Relaxed point defects in LaCuO3 (R-3c)

Each is one defect in a periodic cell, named by the atoms that it adds and removes. Nearby atoms may have rearranged, and its site needn't be the most stable one. Unless it was free, the lattice is the bulk crystal's, which may come from another functional.

One Cu vacancy (Cu15La16O48, net moment 0.1 μB), relaxed in r2SCAN:
79
Lattice="-5.4947 3.1724 8.7843 -5.4947 -3.1724 -8.7843 0 0 26.3528" pbc="T T T"
Cu -2.747 -1.586 -4.392
O -6.735 -2.145 -3.293
O -5.149 -1.585 -1.082
La -2.649 -1.494 -1.063
Cu -5.495 0 0
O -6.736 -1.043 1.093
O -9.44 -0.707 1.148
O -4.006 -0.517 1.123
Cu -2.785 -1.579 2.214
La 0 0 3.191
O -4.266 -2.105 3.289
O -7.98 -0.006 3.29
La -5.5 0.043 3.278
O -2.475 0.006 3.311
Cu -2.747 1.586 4.392
O -5.805 -1.574 5.495
La -2.713 -1.56 5.506
O -9.48 0.56 5.492
O -3.995 0.563 5.494
O -6.737 1.031 5.474
Cu -5.52 -0.029 6.571
Cu 0 0 6.601
O -5.332 1.477 7.636
O -4.271 -1.032 7.691
O -7.05 -0.555 7.661
O -1.548 -0.494 7.703
La -2.876 1.625 7.721
Cu -2.747 -1.586 8.784
La 0 0 9.843
La -5.525 0.131 9.848
O -6.696 -2.079 9.866
O -8.524 0.011 9.877
O -3.044 -0.039 9.907
O -6.881 2.184 9.933
Cu -2.734 1.55 10.998
La -8.202 -1.603 12.062
O -5.225 -1.585 12.077
O -1.539 0.531 12.074
O -7.005 0.569 12.075
O -4.262 1.026 12.095
Cu -5.495 0 13.176
Cu 0 0 13.176
O -6.728 -1.026 14.258
O -3.984 -0.569 14.278
O -9.45 -0.531 14.279
O -5.765 1.585 14.276
La -2.788 1.603 14.291
Cu -8.255 -1.55 15.355
O -4.108 -2.184 16.42
O -7.945 0.039 16.446
La -5.464 -0.131 16.505
O -2.465 -0.011 16.476
La 0 0 16.51
O -4.293 2.079 16.487
Cu -2.747 1.586 17.569
La -8.113 -1.625 18.632
O -5.658 -1.477 18.717
O -9.442 0.494 18.65
O -3.939 0.555 18.691
O -6.718 1.032 18.661
Cu -5.47 0.029 19.782
Cu 0 0 19.752
La -8.277 1.56 20.846
O -4.252 -1.031 20.879
O -6.994 -0.563 20.859
O -1.51 -0.56 20.861
O -5.185 1.574 20.858
O -8.514 -0.006 23.042
La -5.489 -0.043 23.075
O -3.01 0.006 23.063
O -6.724 2.105 23.063
La 0 0 23.162
Cu -8.204 1.579 24.139
O -6.983 0.517 25.23
O -1.55 0.707 25.204
O -4.253 1.043 25.26
La -8.34 1.494 27.416
O -5.841 1.585 27.434
O -4.255 2.145 29.646
